Relaxed crystal structures

KCoO2 (I-42d), relaxed in PBE+U:
{"group": "I-42d", "cell": {"a": 5.499, "c": 8.592}, "sites": [["K", "4b", 0, 0, 0.5], ["Co", "4a", 0, 0, 0], ["O", "8d", 0.1208, 0.25, 0.125]]}

Rb3Co4O8 (P-4), relaxed in r2SCAN+U:
{"group": "P-4", "cell": {"a": 5.83, "c": 7.614}, "sites": [["Rb", "1b", 0, 0, 0.5], ["Rb", "2g", 0, 0.5, 0.7806], ["Co", "1a", 0, 0, 0], ["Co", "1d", 0.5, 0.5, 0.5], ["Co", "2g", 0, 0.5, 0.2624], ["O", "4h", 0.0767, 0.2395, 0.1326], ["O", "4h", 0.6042, 0.7593, 0.6111]]}

Cs3Co4O8 (P2), relaxed in r2SCAN+U:
{"group": "P2", "cell": {"a": 5.846, "b": 8.228, "c": 5.886, "beta": 90.5}, "sites": [["Cs", "1a", 0, 0.5, 0], ["Cs", "1c", 0.5, 0.7964, 0], ["Cs", "1b", 0, 0.2179, 0.5], ["Co", "1a", 0, 0.9971, 0], ["Co", "1d", 0.5, 0.5109, 0.5], ["Co", "1c", 0.5, 0.2577, 0], ["Co", "1b", 0, 0.7528, 0.5], ["O", "2e", 0.2491, 0.1395, 0.0408], ["O", "2e", 0.9525, 0.8851, 0.2538], ["O", "2e", 0.764, 0.6139, 0.562], ["O", "2e", 0.45, 0.3859, 0.7602]]}

KNaCoO3 (P21), relaxed in r2SCAN+U:
{"group": "P2_1", "cell": {"a": 6.404, "b": 5.445, "c": 6.372, "beta": 120.16}, "sites": [["K", "2a", 0.3144, 0.19, 0.4847], ["Na", "2a", 0.6798, 0.1972, 0.1546], ["Co", "2a", 0.0153, 0.2076, 0.8485], ["O", "2a", -0.0503, 0.0273, 0.051], ["O", "2a", 0.2908, 0.1141, 0.8818], ["O", "2a", 0.7708, 0.1852, 0.5516]]}
